Relaxed crystal structures

LaPdO3 (Pnma), relaxed in PBE:
{"group": "Pnma", "cell": {"a": 6.036, "b": 7.802, "c": 5.653}, "sites": [["La", "4c", 0.0698, 0.25, 0.48], ["Pd", "4a", 0, 0, 0], ["O", "4c", 0.461, 0.25, 0.6091], ["O", "8d", 0.1994, 0.5505, 0.6953]]}

LaNiO3 (R-3c), relaxed in PBE:
{"group": "R-3c", "cell": {"a": 5.508, "c": 13.111}, "sites": [["La", "6a", 0, 0, 0.25], ["Ni", "6b", 0, 0, 0], ["O", "18e", 0.558, 0, 0.25]]}

SrLaNiO4 (I4mm), relaxed in PBE:
{"group": "I4mm", "cell": {"a": 3.873, "c": 12.259}, "sites": [["La", "2a", 0, 0, 0.362], ["Sr", "2a", 0, 0, 0.6401], ["Ni", "2a", 0, 0, 0.0037], ["O", "4b", 0, 0.5, -0.005], ["O", "2a", 0, 0, 0.1673], ["O", "2a", 0, 0, 0.8406]]}

LaPd2O4 (I41/a), relaxed in PBE:
{"group": "I4_1/a", "origin": 2, "cell": {"a": 5.988, "c": 10.358}, "sites": [["La", "4b", 0, 0.25, 0.625], ["Pd", "8c", 0, 0, 0], ["O", "16f", 0.1523, -0.0436, 0.1732]]}

LaPt2O4 (I41/a), relaxed in PBE:
{"group": "I4_1/a", "origin": 2, "cell": {"a": 6.002, "c": 10.467}, "sites": [["La", "4b", 0, 0.25, 0.625], ["Pt", "8c", 0, 0, 0], ["O", "16f", 0.1557, -0.0442, 0.1715]]}

LiLa2IrO6 (P21/c), relaxed in PBE:
{"group": "P2_1/n", "cell": {"a": 5.556, "b": 5.779, "c": 7.892, "beta": 90.35}, "sites": [["La", "4e", 0.5124, 0.5602, 0.2484], ["Li", "2b", 0.5, 0, 0], ["Ir", "2c", 0, 0.5, 0], ["O", "4e", 0.1877, 0.2161, 0.9526], ["O", "4e", 0.2912, 0.6925, 0.956], ["O", "4e", 0.4141, 0.9774, 0.2556]]}

LaCuPdO4 (C2/c), relaxed in PBE:
{"group": "I2/a", "cell": {"a": 5.882, "b": 10.045, "c": 6.058, "beta": 88.66}, "sites": [["La", "4e", 0.25, 0.6246, 0], ["Pd", "4a", 0, 0, 0], ["Cu", "4d", 0.25, 0.25, 0.25], ["O", "8f", -0.0262, 0.1787, 0.1526], ["O", "8f", 0.1073, 0.0804, -0.2915]]}

AgLaPdO4 (C2/c), relaxed in PBE:
{"group": "I2/a", "cell": {"a": 6.125, "b": 10.308, "c": 6.066, "beta": 88.37}, "sites": [["La", "4e", 0.25, 0.6235, 0], ["Pd", "4a", 0, 0, 0], ["Ag", "4d", 0.25, 0.25, 0.25], ["O", "8f", -0.0425, 0.1755, 0.1449], ["O", "8f", 0.0914, 0.0733, -0.2974]]}

LaNi2O4 (I41/a), relaxed in PBE:
{"group": "I4_1/a", "origin": 2, "cell": {"a": 5.844, "c": 9.74}, "sites": [["La", "4b", 0, 0.25, 0.625], ["Ni", "8c", 0, 0, 0], ["O", "16f", 0.1476, -0.0227, 0.1709]]}

LiLa2ReO6 (P21/c), relaxed in PBE:
{"group": "P2_1/n", "cell": {"a": 5.557, "b": 5.77, "c": 7.984, "beta": 90.53}, "sites": [["La", "4e", 0.5101, 0.5599, 0.2476], ["Li", "2b", 0.5, 0, 0], ["Re", "2c", 0, 0.5, 0], ["O", "4e", 0.1822, 0.2179, 0.9509], ["O", "4e", 0.2903, 0.6882, 0.9576], ["O", "4e", 0.412, 0.9745, 0.256]]}
